Relaxed surfaces of V6Ni16Si7 (Fm-3m)

Miller indices refer to the conventional cell with roughly a = 11.0 Å. A slab's termination, or an adsorbate's site, needn't be the most stable one. Unless it was free, the lattice is the bulk crystal's, which may come from another functional.

A (111) slab with H added as an adsorbate (HNi32Si14V12, net moment 7.5 μB), relaxed in r2SCAN with the first 29 atoms held:
59
Lattice="7.7744 0 0 3.8827 6.7354 0 0 0 26.0829" pbc="T T F"
Ni 1.966 1.136 6.275
Ni 5.799 1.135 6.296
Ni 3.879 4.457 6.296
Si 3.88 2.242 6.625
Si 7.766 2.235 6.769
Ni 7.77 4.489 6.784
Si 5.815 5.612 6.769
Si 9.717 5.615 6.766
Ni 11.654 6.734 7.026
Ni 3.882 0.127 7.505
Ni 2.049 3.3 7.505
Ni 5.714 3.302 7.5
V 1.528 0.883 8.78
V 6.258 0.856 8.798
V 3.867 4.994 8.798
Ni 3.884 2.244 8.941
Ni 7.761 3.005 8.895
Ni 6.48 5.222 8.895
Ni 9.041 5.224 8.888
Si 5.82 3.363 9.949
Si 9.707 3.363 9.949
Si 7.761 6.73 9.949
Ni 7.766 4.487 10.895
Ni 2.596 1.5 11.017
Ni 5.16 1.505 11.011
Ni 3.881 3.719 11.011
V 7.765 1.771 11.204
V 5.413 5.843 11.204
V 10.129 5.853 11.191
Ni 5.947 3.436 12.397
Ni 9.582 3.44 12.375
Ni 7.765 6.583 12.375
Si 1.932 1.117 13.116
Si 5.826 1.128 13.118
Ni 3.874 2.238 13.117
Si 3.887 4.484 13.118
Ni 11.651 6.732 13.092
Si 7.768 4.488 13.151
Ni 7.766 2.386 13.893
Ni 5.946 5.536 13.893
Ni 9.593 5.543 13.883
V 3.906 0.428 15.023
V 2.321 3.17 15.023
V 5.355 3.094 15.13
Ni 1.264 0.731 15.207
Ni 6.521 0.719 15.208
Ni 3.88 5.291 15.208
Ni 7.775 4.492 15.4
Si 7.796 2.242 16.387
Si 5.836 5.634 16.387
Si 9.721 5.617 16.377
V 2.73 1.577 16.991
V 5.33 1.466 17.233
V 3.932 3.886 17.233
Ni 11.644 6.728 17.187
Ni 9.121 3.742 17.411
Ni 6.531 3.774 17.431
Ni 7.797 6.033 17.411
H 3.927 2.269 18.258

A (111) slab with H added as an adsorbate (HNi32Si14V12, net moment 6.4 μB), relaxed in r2SCAN with the first 29 atoms held:
59
Lattice="7.7744 0 0 3.8827 6.7354 0 0 0 26.0829" pbc="T T F"
Ni 1.966 1.136 6.275
Ni 5.799 1.135 6.296
Ni 3.879 4.457 6.296
Si 3.88 2.242 6.625
Si 7.766 2.235 6.769
Ni 7.77 4.489 6.784
Si 5.815 5.612 6.769
Si 9.717 5.615 6.766
Ni 11.654 6.734 7.026
Ni 3.882 0.127 7.505
Ni 2.049 3.3 7.505
Ni 5.714 3.302 7.5
V 1.528 0.883 8.78
V 6.258 0.856 8.798
V 3.867 4.994 8.798
Ni 3.884 2.244 8.941
Ni 7.761 3.005 8.895
Ni 6.48 5.222 8.895
Ni 9.041 5.224 8.888
Si 5.82 3.363 9.949
Si 9.707 3.363 9.949
Si 7.761 6.73 9.949
Ni 7.766 4.487 10.895
Ni 2.596 1.5 11.017
Ni 5.16 1.505 11.011
Ni 3.881 3.719 11.011
V 7.765 1.771 11.204
V 5.413 5.843 11.204
V 10.129 5.853 11.191
Ni 5.95 3.438 12.374
Ni 9.58 3.441 12.383
Ni 7.766 6.581 12.383
Si 1.939 1.12 13.119
Si 5.823 1.11 13.109
Ni 3.881 2.242 13.124
Si 3.87 4.491 13.109
Ni 11.653 6.733 13.098
Si 7.761 4.484 13.164
Ni 7.773 2.378 13.88
Ni 5.942 5.547 13.88
Ni 9.576 5.533 13.896
V 5.472 3.162 14.984
V 3.88 0.479 15.068
V 2.352 3.123 15.068
Ni 1.26 0.728 15.217
Ni 6.503 0.718 15.204
Ni 3.87 5.275 15.204
Ni 7.762 4.485 15.432
Si 7.75 2.255 16.351
Si 5.824 5.588 16.351
Si 9.709 5.61 16.384
V 5.203 1.518 17.106
V 3.914 3.75 17.106
Ni 11.65 6.731 17.186
V 2.404 1.389 17.265
Ni 9.121 3.705 17.42
Ni 7.765 6.051 17.42
Ni 6.471 3.739 17.459
H 5.254 3.036 18.325

A (111) slab with H added as an adsorbate (HNi32Si14V12, net moment 7.4 μB), relaxed in r2SCAN with the first 29 atoms held:
59
Lattice="7.7744 0 0 3.8827 6.7354 0 0 0 26.0829" pbc="T T F"
Ni 1.966 1.136 6.275
Ni 5.799 1.135 6.296
Ni 3.879 4.457 6.296
Si 3.88 2.242 6.625
Si 7.766 2.235 6.769
Ni 7.77 4.489 6.784
Si 5.815 5.612 6.769
Si 9.717 5.615 6.766
Ni 11.654 6.734 7.026
Ni 3.882 0.127 7.505
Ni 2.049 3.3 7.505
Ni 5.714 3.302 7.5
V 1.528 0.883 8.78
V 6.258 0.856 8.798
V 3.867 4.994 8.798
Ni 3.884 2.244 8.941
Ni 7.761 3.005 8.895
Ni 6.48 5.222 8.895
Ni 9.041 5.224 8.888
Si 5.82 3.363 9.949
Si 9.707 3.363 9.949
Si 7.761 6.73 9.949
Ni 7.766 4.487 10.895
Ni 2.596 1.5 11.017
Ni 5.16 1.505 11.011
Ni 3.881 3.719 11.011
V 7.765 1.771 11.204
V 5.413 5.843 11.204
V 10.129 5.853 11.191
Ni 5.943 3.434 12.4
Ni 9.586 3.437 12.378
Ni 7.765 6.588 12.378
Si 1.935 1.118 13.118
Si 5.825 1.127 13.121
Ni 3.874 2.238 13.13
Si 3.886 4.483 13.121
Si 7.767 4.488 13.136
Ni 11.653 6.733 13.09
Ni 7.769 2.385 13.886
Ni 5.946 5.539 13.886
Ni 9.592 5.542 13.877
V 3.909 0.428 15.049
V 2.323 3.172 15.049
Ni 1.271 0.734 15.211
Ni 6.527 0.717 15.207
V 5.367 3.101 15.157
Ni 3.881 5.297 15.207
Ni 7.766 4.487 15.364
Si 9.689 5.598 16.343
Si 7.789 2.281 16.36
Si 5.866 5.609 16.36
V 2.65 1.531 17.022
V 5.373 1.452 17.199
V 3.941 3.929 17.199
Ni 11.65 6.731 17.187
Ni 9.103 3.749 17.475
Ni 6.537 3.777 17.507
Ni 7.794 6.013 17.475
H 7.827 4.522 18.39

A (111) slab with OH added as an adsorbate (HNi32OSi14V12, net moment 6.9 μB), relaxed in r2SCAN with the first 29 atoms held:
60
Lattice="7.7744 0 0 3.8827 6.7354 0 0 0 26.0829" pbc="T T F"
Ni 1.966 1.136 6.275
Ni 5.799 1.135 6.296
Ni 3.879 4.457 6.296
Si 3.88 2.242 6.625
Si 7.766 2.235 6.769
Ni 7.77 4.489 6.784
Si 5.815 5.612 6.769
Si 9.717 5.615 6.766
Ni 11.654 6.734 7.026
Ni 3.882 0.127 7.505
Ni 2.049 3.3 7.505
Ni 5.714 3.302 7.5
V 1.528 0.883 8.78
V 6.258 0.856 8.798
V 3.867 4.994 8.798
Ni 3.884 2.244 8.941
Ni 7.761 3.005 8.895
Ni 6.48 5.222 8.895
Ni 9.041 5.224 8.888
Si 5.82 3.363 9.949
Si 9.707 3.363 9.949
Si 7.761 6.73 9.949
Ni 7.766 4.487 10.895
Ni 2.596 1.5 11.017
Ni 5.16 1.505 11.011
Ni 3.881 3.719 11.011
V 7.765 1.771 11.204
V 5.413 5.843 11.204
V 10.129 5.853 11.191
Ni 5.945 3.435 12.399
Ni 9.585 3.439 12.377
Ni 7.766 6.586 12.377
Si 1.934 1.118 13.117
Si 5.824 1.131 13.121
Ni 3.872 2.237 13.117
Si 3.888 4.481 13.121
Si 7.768 4.488 13.14
Ni 11.649 6.731 13.093
Ni 7.767 2.387 13.888
Ni 5.947 5.537 13.888
Ni 9.592 5.542 13.887
V 3.907 0.441 15.039
V 2.333 3.164 15.039
Ni 1.26 0.728 15.197
Ni 6.523 0.724 15.205
V 5.333 3.081 15.168
Ni 3.885 5.29 15.205
Ni 7.772 4.491 15.379
Si 7.815 2.242 16.38
Si 9.735 5.625 16.372
Si 5.845 5.651 16.38
V 2.715 1.569 17.006
Ni 11.648 6.73 17.195
V 5.416 1.432 17.312
V 3.946 3.977 17.312
Ni 6.565 3.793 17.415
Ni 9.096 3.771 17.402
Ni 7.81 5.997 17.402
O 3.97 2.294 18.489
H 3.809 2.202 19.432

A (111) slab with OH added as an adsorbate (HNi32OSi14V12, net moment 6.2 μB), relaxed in r2SCAN with the first 29 atoms held:
60
Lattice="7.7744 0 0 3.8827 6.7354 0 0 0 26.0829" pbc="T T F"
Ni 1.966 1.136 6.275
Ni 5.799 1.135 6.296
Ni 3.879 4.457 6.296
Si 3.88 2.242 6.625
Si 7.766 2.235 6.769
Ni 7.77 4.489 6.784
Si 5.815 5.612 6.769
Si 9.717 5.615 6.766
Ni 11.654 6.734 7.026
Ni 3.882 0.127 7.505
Ni 2.049 3.3 7.505
Ni 5.714 3.302 7.5
V 1.528 0.883 8.78
V 6.258 0.856 8.798
V 3.867 4.994 8.798
Ni 3.884 2.244 8.941
Ni 7.761 3.005 8.895
Ni 6.48 5.222 8.895
Ni 9.041 5.224 8.888
Si 5.82 3.363 9.949
Si 9.707 3.363 9.949
Si 7.761 6.73 9.949
Ni 7.766 4.487 10.895
Ni 2.596 1.5 11.017
Ni 5.16 1.505 11.011
Ni 3.881 3.719 11.011
V 7.765 1.771 11.204
V 5.413 5.843 11.204
V 10.129 5.853 11.191
Ni 5.951 3.438 12.392
Ni 9.579 3.443 12.374
Ni 7.767 6.579 12.374
Si 1.928 1.114 13.108
Si 5.828 1.13 13.118
Ni 3.87 2.236 13.102
Si 3.889 4.485 13.118
Ni 11.647 6.729 13.1
Si 7.767 4.488 13.169
Ni 7.765 2.387 13.893
Ni 5.946 5.535 13.893
Ni 9.587 5.54 13.898
V 3.909 0.454 15.007
V 2.345 3.16 15.007
V 5.311 3.069 15.136
Ni 1.271 0.735 15.203
Ni 6.515 0.724 15.216
Ni 3.881 5.283 15.216
Ni 7.764 4.486 15.444
Si 7.784 2.263 16.356
Si 5.848 5.613 16.355
Si 9.73 5.622 16.377
V 2.676 1.547 16.94
Ni 0.013 0.008 17.179
V 5.351 1.432 17.295
V 3.913 3.921 17.295
Ni 9.171 3.723 17.399
Ni 7.805 6.087 17.399
Ni 6.58 3.802 17.505
O 5.134 2.967 18.6
H 5.132 2.966 19.562
